Relaxed structures from a DFT study of Rh on Si's site at the 90° Shockley partial in Si (Fd-3m)

They can include metastable forms and reference structures, such as a clean host or a free molecule. Learned potentials proposed many of the starting structures, and made any amorphous part.

The defect in the dipole's cell (RhSi575, net moment 1 μB), relaxed in r2SCAN:
576
Lattice="18.8602 -18.9094 0.0129 21.0645 18.9094 -0.0214 0 0 15.3992" pbc="T T T"
Si 19.638 -16.153 0.019
Si 21.819 -15.334 0.028
Si 15.07 -13 0.015
Si 21.722 -12.969 0.031
Si 17.291 -12.205 0.019
Si 23.911 -12.154 0.019
Si 10.552 -9.866 0.019
Si 17.261 -9.84 0.017
Si 23.877 -9.813 0.02
Si 19.525 -6.688 0.011
Si 8.263 -5.883 0.011
Si 15.085 -5.907 0.016
Si 21.752 -5.897 0.009
Si 28.344 -5.932 0.021
Si 28.388 -3.587 0.029
Si 15.177 -3.538 0.008
Si 21.858 -3.538 0.008
Si 3.681 -2.757 0.02
Si 17.45 -2.764 0.007
Si 24.092 -2.749 0
Si 17.744 -0.411 0.016
Si 1.082 0.395 0.03
Si 34.015 2.703 0.014
Si 7.336 2.793 0.002
Si 20.261 2.75 0.005
Si 13.743 2.892 0.016
Si 29.333 3.432 0.046
Si 22.511 3.546 0.005
Si 36.224 3.545 0.005
Si 15.953 3.603 0.007
Si 29.361 5.829 0.021
Si 16.013 5.938 0.009
Si 22.617 5.904 0.004
Si 31.608 6.642 -0.001
Si 18.224 6.71 0.003
Si 24.862 6.679 0.007
Si 24.893 9.046 0.003
Si 11.64 9.061 -0.01
Si 18.246 9.056 0.005
Si 13.846 9.823 0.024
Si 20.455 9.848 -0.001
Si 27.129 9.829 0.015
Si 20.423 12.204 -0.004
Si 27.106 12.205 0.002
Si 16.021 12.938 -0.012
Si 22.632 12.994 -0.005
Si 22.538 15.353 -0.007
Si 18.105 16.131 -0.011
Si 19.48 -9.044 0.052
Si 3.348 -0.398 0.081
Si 7.629 0.43 0.071
Si 13.827 12.156 0.057
Si 30.6 -2.856 0.156
Si 13.35 0.609 0.263
Si 31.137 -0.613 0.66
Si 11.135 0.616 1.254
Si 33.34 -0.613 1.659
Si 11.724 -3.426 1.806
Si 10.576 2.867 1.759
Si 16.32 -16.153 1.943
Si 18.522 -15.352 1.943
Si 18.415 -12.998 1.941
Si 25.018 -12.956 1.925
Si 13.892 -12.263 1.938
Si 13.898 -9.87 1.936
Si 27.183 -9.818 1.907
Si 29.402 -9.096 1.925
Si 9.433 -9.041 1.944
Si 29.401 -6.777 1.932
Si 22.847 -6.679 1.931
Si 9.439 -6.637 1.931
Si 18.436 -5.924 1.947
Si 25.06 -5.902 1.922
Si 11.693 -5.826 1.87
Si 4.835 -3.534 1.949
Si 18.53 -3.549 1.947
Si 25.148 -3.549 1.927
Si 33.75 -2.902 1.927
Si 14.063 -2.705 1.909
Si 20.778 -2.744 1.929
Si 21.05 -0.394 1.911
Si 27.617 -0.425 1.883
Si 23.323 0.395 1.863
Si 37.708 0.398 1.915
Si 23.622 2.744 1.918
Si 4.071 2.763 1.935
Si 16.967 2.753 1.937
Si 32.731 3.382 1.93
Si 19.193 3.546 1.933
Si 25.917 3.493 1.915
Si 6.222 3.611 1.906
Si 12.711 3.728 1.921
Si 32.717 5.798 1.92
Si 19.296 5.901 1.929
Si 25.989 5.869 1.921
Si 12.732 6.036 1.931
Si 14.948 6.737 1.935
Si 21.521 6.698 1.928
Si 8.337 6.769 1.862
Si 28.269 9.029 1.938
Si 14.951 9.064 1.945
Si 21.555 9.057 1.927
Si 17.151 9.846 1.929
Si 23.781 9.846 1.926
Si 17.117 12.189 1.927
Si 23.757 12.211 1.924
Si 19.31 12.987 1.922
Si 25.981 13.008 1.927
Si 19.212 15.337 1.915
Si 21.397 16.141 1.916
Si 21.081 18.5 1.926
Si 20.606 -12.164 1.965
Si 20.546 -9.791 2.047
Si 16.151 -9.081 1.955
Si 22.777 -9.028 1.956
Si 16.187 -6.703 1.953
Si 31.594 -6.014 2.021
Si 27.364 -2.782 1.956
Si 7.059 -2.705 1.957
Si 14.532 -0.376 2.01
Si 4.477 0.416 2.001
Si 16.75 0.398 1.962
Si 30.383 2.646 2.03
Si 28.251 6.63 1.96
Si 31.576 -3.689 2.089
Si 6.791 -0.338 2.107
Si 29.813 0.339 2.322
Si 11.234 -0.342 3.463
Si 34.245 0.323 3.678
Si 9.465 3.684 3.695
Si 26.087 -9.066 3.839
Si 12.78 -9.035 3.848
Si 19.632 -6.671 3.85
Si 26.095 -6.739 3.849
Si 12.8 -6.635 3.825
Si 24.104 -2.728 3.848
Si 10.662 -2.65 3.754
Si 24.311 -0.382 3.824
Si 36.562 -0.422 3.784
Si 1.102 0.402 3.847
Si 26.525 0.383 3.776
Si 33.972 2.685 3.829
Si 13.684 2.781 3.828
Si 22.525 3.542 3.845
Si 36.194 3.503 3.837
Si 22.629 5.905 3.847
Si 9.446 6.009 3.764
Si 24.876 6.684 3.844
Si 24.911 9.06 3.846
Si 20.414 12.193 3.848
Si 27.149 12.252 3.847
Si 22.621 12.984 3.846
Si 22.52 15.341 3.841
Si 18.108 16.142 3.838
Si 19.644 -16.149 3.87
Si 21.828 -15.341 3.871
Si 15.031 -13.049 3.86
Si 21.724 -12.99 3.864
Si 17.253 -12.283 3.864
Si 23.917 -12.189 3.857
Si 10.55 -9.872 3.864
Si 17.266 -9.949 3.866
Si 23.887 -9.845 3.854
Rh 19.375 -8.974 3.859
Si 28.31 -6.039 3.854
Si 15.064 -5.878 3.864
Si 8.325 -5.804 3.864
Si 21.807 -5.839 3.854
Si 28.334 -3.732 3.863
Si 34.817 -3.614 3.88
Si 15.134 -3.499 3.87
Si 21.884 -3.498 3.851
Si 8.312 -3.388 3.854
Si 3.656 -2.766 3.865
Si 17.427 -2.747 3.866
Si 3.334 -0.406 3.871
Si 17.728 -0.396 3.922
Si 13.432 0.423 3.901
Si 19.998 0.397 3.871
Si 20.274 2.75 3.854
Si 26.992 2.707 3.877
Si 7.291 2.894 3.857
Si 15.901 3.552 3.857
Si 29.358 5.823 3.916
Si 15.991 5.904 3.859
Si 31.609 6.634 3.855
Si 18.207 6.688 3.852
Si 11.639 6.772 3.852
Si 18.236 9.038 3.85
Si 11.634 9.092 3.859
Si 13.853 9.814 3.878
Si 20.444 9.838 3.852
Si 27.151 9.86 3.855
Si 13.841 12.136 3.91
Si 16.019 12.953 3.862
Si 30.468 -2.871 4.025
Si 29.327 3.425 3.979
Si 7.702 0.604 4.123
Si 29.912 -0.62 4.53
Si 9.906 0.607 5.123
Si 27.698 -0.612 5.522
Si 10.443 2.852 5.627
Si 20.529 -9.811 5.674
Si 11.714 -3.436 5.739
Si 33.413 -0.437 5.716
Si 37.695 0.389 5.705
Si 8.351 6.749 5.714
Si 21.102 18.507 5.743
Si 16.295 -16.163 5.788
Si 18.504 -15.367 5.796
Si 18.404 -13.011 5.792
Si 25.016 -12.941 5.794
Si 13.936 -12.215 5.785
Si 20.598 -12.181 5.766
Si 13.918 -9.839 5.767
Si 27.189 -9.827 5.759
Si 16.165 -9.067 5.772
Si 29.396 -9.066 5.795
Si 9.432 -9.048 5.79
Si 22.76 -9.047 5.752
Si 16.201 -6.699 5.766
Si 22.826 -6.702 5.78
Si 29.397 -6.744 5.802
Si 9.438 -6.646 5.786
Si 31.602 -6.004 5.844
Si 18.449 -5.927 5.765
Si 25.036 -5.937 5.777
Si 11.687 -5.834 5.763
Si 4.82 -3.552 5.781
Si 18.545 -3.556 5.77
Si 25.096 -3.601 5.778
Si 27.305 -2.894 5.769
Si 33.705 -2.799 5.785
Si 7.029 -2.708 5.771
Si 14.023 -2.7 5.817
Si 20.79 -2.745 5.778
Si 21.068 -0.396 5.791
Si 4.316 0.409 5.823
Si 16.592 0.404 5.845
Si 23.307 0.408 5.772
Si 16.955 2.747 5.784
Si 4.075 2.775 5.783
Si 23.602 2.757 5.781
Si 19.189 3.539 5.776
Si 25.876 3.529 5.781
Si 32.856 3.502 5.788
Si 6.232 3.633 5.801
Si 12.657 3.582 5.754
Si 12.7 5.927 5.762
Si 19.294 5.898 5.777
Si 25.973 5.895 5.78
Si 32.779 5.877 5.777
Si 14.913 6.693 5.784
Si 21.522 6.688 5.773
Si 28.229 6.665 5.81
Si 14.934 9.033 5.799
Si 21.555 9.049 5.774
Si 28.26 9.05 5.788
Si 17.142 9.815 5.777
Si 23.781 9.834 5.773
Si 17.121 12.156 5.773
Si 23.752 12.199 5.769
Si 19.306 12.986 5.771
Si 25.974 12.993 5.771
Si 19.216 15.343 5.766
Si 21.404 16.145 5.767
Si 31.58 -3.682 5.898
Si 6.526 -0.373 5.883
Si 14.268 -0.337 5.946
Si 30.633 2.676 5.89
Si 31.23 0.368 6.177
Si 9.814 -0.373 7.309
Si 26.78 0.333 7.538
Si 10.411 -2.682 7.596
Si 24.456 -0.407 7.64
Si 34.517 0.368 7.602
Si 9.461 3.676 7.587
Si 9.437 5.999 7.641
Si 19.638 -16.154 7.72
Si 21.82 -15.336 7.713
Si 15.069 -13.001 7.716
Si 21.723 -12.973 7.7
Si 17.29 -12.206 7.717
Si 23.911 -12.154 7.705
Si 10.552 -9.866 7.716
Si 17.26 -9.841 7.712
Si 23.874 -9.813 7.692
Si 12.789 -9.056 7.697
Si 19.479 -9.047 7.672
Si 26.09 -9.035 7.677
Si 12.824 -6.671 7.672
Si 19.524 -6.69 7.709
Si 26.131 -6.696 7.7
Si 8.263 -5.883 7.71
Si 15.086 -5.907 7.695
Si 21.752 -5.897 7.705
Si 28.343 -5.932 7.723
Si 28.388 -3.586 7.731
Si 34.809 -3.637 7.685
Si 8.187 -3.509 7.699
Si 15.177 -3.539 7.7
Si 21.858 -3.539 7.708
Si 3.681 -2.757 7.72
Si 17.451 -2.765 7.699
Si 24.092 -2.749 7.7
Si 17.744 -0.412 7.709
Si 36.725 -0.415 7.664
Si 1.082 0.394 7.731
Si 19.98 0.401 7.695
Si 27.025 2.694 7.667
Si 34.015 2.702 7.715
Si 7.336 2.793 7.701
Si 20.261 2.75 7.706
Si 13.743 2.892 7.716
Si 29.332 3.431 7.747
Si 22.511 3.546 7.706
Si 36.223 3.544 7.706
Si 15.953 3.603 7.706
Si 29.361 5.829 7.722
Si 16.013 5.939 7.709
Si 22.617 5.904 7.704
Si 31.608 6.642 7.701
Si 11.642 6.739 7.683
Si 18.224 6.71 7.703
Si 24.862 6.679 7.707
Si 24.894 9.046 7.703
Si 11.639 9.061 7.691
Si 18.246 9.056 7.705
Si 13.846 9.823 7.725
Si 20.455 9.848 7.699
Si 27.129 9.829 7.715
Si 20.423 12.204 7.696
Si 27.106 12.205 7.702
Si 16.021 12.938 7.689
Si 22.632 12.994 7.695
Si 22.538 15.353 7.693
Si 18.105 16.131 7.69
Si 3.348 -0.398 7.781
Si 7.629 0.43 7.771
Si 13.827 12.156 7.758
Si 30.6 -2.856 7.858
Si 13.35 0.609 7.963
Si 31.137 -0.612 8.362
Si 11.135 0.616 8.954
Si 33.341 -0.608 9.362
Si 11.725 -3.427 9.504
Si 10.575 2.867 9.46
Si 16.323 -16.149 9.643
Si 18.523 -15.346 9.645
Si 18.42 -12.99 9.639
Si 25.013 -12.953 9.618
Si 13.896 -12.257 9.639
Si 20.625 -12.193 9.633
Si 13.894 -9.865 9.63
Si 20.592 -9.839 9.615
Si 27.172 -9.817 9.601
Si 16.134 -9.066 9.639
Si 29.395 -9.096 9.623
Si 9.433 -9.041 9.643
Si 22.798 -9.038 9.628
Si 29.401 -6.777 9.633
Si 16.172 -6.69 9.639
Si 22.835 -6.688 9.63
Si 9.441 -6.637 9.629
Si 18.418 -5.909 9.635
Si 25.051 -5.907 9.624
Si 11.695 -5.826 9.567
Si 25.143 -3.555 9.627
Si 4.836 -3.533 9.65
Si 18.523 -3.545 9.639
Si 33.75 -2.898 9.629
Si 14.064 -2.707 9.605
Si 20.773 -2.75 9.629
Si 21.049 -0.398 9.613
Si 27.614 -0.428 9.584
Si 23.321 0.392 9.563
Si 37.709 0.4 9.615
Si 23.621 2.741 9.618
Si 4.068 2.77 9.631
Si 16.968 2.752 9.635
Si 32.732 3.384 9.631
Si 19.193 3.547 9.633
Si 25.915 3.491 9.615
Si 6.221 3.613 9.603
Si 12.71 3.727 9.622
Si 32.72 5.799 9.621
Si 19.296 5.902 9.629
Si 25.988 5.868 9.621
Si 12.731 6.035 9.631
Si 14.947 6.736 9.635
Si 21.521 6.698 9.628
Si 8.333 6.77 9.559
Si 28.269 9.029 9.638
Si 14.95 9.064 9.646
Si 21.555 9.058 9.627
Si 17.15 9.846 9.63
Si 23.781 9.846 9.626
Si 17.118 12.188 9.627
Si 23.757 12.211 9.624
Si 19.31 12.987 9.622
Si 25.981 13.009 9.627
Si 19.212 15.337 9.615
Si 21.397 16.142 9.616
Si 21.081 18.5 9.627
Si 31.594 -6.013 9.721
Si 27.36 -2.785 9.657
Si 7.059 -2.704 9.657
Si 14.532 -0.378 9.708
Si 4.476 0.42 9.699
Si 16.75 0.396 9.658
Si 30.384 2.645 9.732
Si 28.25 6.629 9.661
Si 31.577 -3.689 9.79
Si 6.79 -0.336 9.806
Si 29.81 0.338 10.023
Si 11.235 -0.343 11.162
Si 34.252 0.334 11.378
Si 9.463 3.686 11.394
Si 26.081 -9.068 11.538
Si 12.778 -9.033 11.548
Si 26.093 -6.74 11.549
Si 12.797 -6.633 11.525
Si 24.078 -2.757 11.547
Si 10.664 -2.651 11.453
Si 24.296 -0.403 11.523
Si 36.565 -0.419 11.484
Si 1.102 0.405 11.546
Si 26.514 0.37 11.475
Si 33.986 2.701 11.529
Si 13.685 2.779 11.527
Si 22.524 3.541 11.544
Si 36.209 3.53 11.537
Si 22.628 5.905 11.547
Si 9.441 6.011 11.463
Si 24.875 6.684 11.543
Si 18.236 9.038 11.55
Si 24.911 9.06 11.546
Si 20.414 12.194 11.548
Si 27.15 12.253 11.547
Si 22.622 12.985 11.546
Si 22.521 15.342 11.541
Si 18.109 16.144 11.538
Si 19.645 -16.146 11.57
Si 21.828 -15.336 11.571
Si 15.063 -13.013 11.559
Si 21.728 -12.985 11.564
Si 17.287 -12.216 11.562
Si 23.92 -12.19 11.557
Si 10.549 -9.872 11.564
Si 17.262 -9.851 11.56
Si 23.88 -9.848 11.554
Si 19.484 -9.059 11.558
Si 19.524 -6.701 11.555
Si 28.308 -6.04 11.553
Si 15.06 -5.874 11.564
Si 21.748 -5.903 11.554
Si 8.327 -5.803 11.564
Si 28.332 -3.733 11.563
Si 34.818 -3.613 11.58
Si 15.132 -3.496 11.569
Si 21.852 -3.548 11.551
Si 8.314 -3.387 11.554
Si 3.656 -2.763 11.565
Si 17.425 -2.744 11.565
Si 3.335 -0.401 11.571
Si 17.726 -0.395 11.62
Si 13.433 0.42 11.601
Si 19.997 0.398 11.571
Si 20.273 2.749 11.554
Si 26.986 2.699 11.576
Si 7.288 2.897 11.557
Si 15.902 3.549 11.556
Si 29.356 5.82 11.616
Si 15.991 5.902 11.559
Si 31.608 6.633 11.555
Si 18.206 6.687 11.552
Si 11.636 6.772 11.551
Si 11.628 9.092 11.558
Si 13.849 9.814 11.577
Si 20.445 9.838 11.551
Si 27.152 9.86 11.555
Si 13.842 12.136 11.609
Si 16.02 12.954 11.562
Si 30.466 -2.872 11.725
Si 29.323 3.421 11.679
Si 7.7 0.607 11.822
Si 29.909 -0.62 12.23
Si 9.905 0.608 12.822
Si 27.696 -0.615 13.221
Si 10.442 2.852 13.326
Si 11.715 -3.437 13.44
Si 33.414 -0.433 13.413
Si 37.696 0.393 13.404
Si 8.348 6.751 13.416
Si 21.102 18.508 13.443
Si 16.298 -16.158 13.487
Si 18.506 -15.358 13.493
Si 18.409 -12.999 13.492
Si 25.012 -12.938 13.5
Si 13.939 -12.209 13.484
Si 20.616 -12.203 13.495
Si 13.917 -9.833 13.471
Si 20.582 -9.849 13.505
Si 27.181 -9.826 13.463
Si 16.153 -9.051 13.484
Si 22.788 -9.056 13.484
Si 29.391 -9.066 13.495
Si 9.432 -9.048 13.49
Si 16.186 -6.684 13.48
Si 22.818 -6.71 13.482
Si 29.398 -6.744 13.5
Si 9.439 -6.646 13.487
Si 31.603 -6.004 13.542
Si 18.43 -5.907 13.48
Si 25.029 -5.941 13.475
Si 11.689 -5.834 13.466
Si 4.82 -3.551 13.48
Si 25.091 -3.606 13.477
Si 18.537 -3.548 13.478
Si 27.301 -2.897 13.467
Si 33.705 -2.796 13.483
Si 7.029 -2.706 13.47
Si 14.025 -2.702 13.52
Si 20.786 -2.749 13.478
Si 21.067 -0.399 13.489
Si 4.315 0.415 13.524
Si 16.592 0.402 13.546
Si 23.305 0.405 13.471
Si 16.955 2.746 13.485
Si 4.072 2.783 13.488
Si 23.601 2.755 13.479
Si 19.189 3.54 13.475
Si 25.874 3.528 13.48
Si 32.858 3.505 13.486
Si 6.23 3.635 13.502
Si 12.656 3.582 13.453
Si 12.699 5.927 13.461
Si 19.294 5.899 13.476
Si 25.972 5.894 13.479
Si 32.783 5.879 13.475
Si 14.913 6.692 13.483
Si 21.522 6.689 13.473
Si 28.228 6.665 13.509
Si 14.933 9.032 13.498
Si 21.555 9.049 13.473
Si 28.26 9.05 13.488
Si 17.142 9.814 13.475
Si 23.781 9.834 13.472
Si 17.121 12.156 13.472
Si 23.752 12.199 13.468
Si 19.306 12.986 13.471
Si 25.974 12.994 13.47
Si 19.216 15.343 13.465
Si 21.404 16.145 13.466
Si 31.581 -3.681 13.596
Si 6.524 -0.37 13.583
Si 14.269 -0.339 13.647
Si 30.634 2.677 13.588
Si 31.23 0.369 13.875
Si 9.813 -0.373 15.008
Si 26.78 0.333 15.237
Si 10.411 -2.681 15.296
Si 24.457 -0.407 15.338
Si 34.517 0.368 15.302
Si 9.462 3.676 15.287
Si 9.437 5.999 15.341
Si 12.791 -9.056 15.4
Si 26.092 -9.034 15.391
Si 12.824 -6.671 15.378
Si 26.132 -6.695 15.398
Si 34.809 -3.637 15.383
Si 8.187 -3.509 15.398
Si 36.725 -0.414 15.362
Si 19.98 0.401 15.393
Si 27.025 2.694 15.366
Si 11.642 6.739 15.382
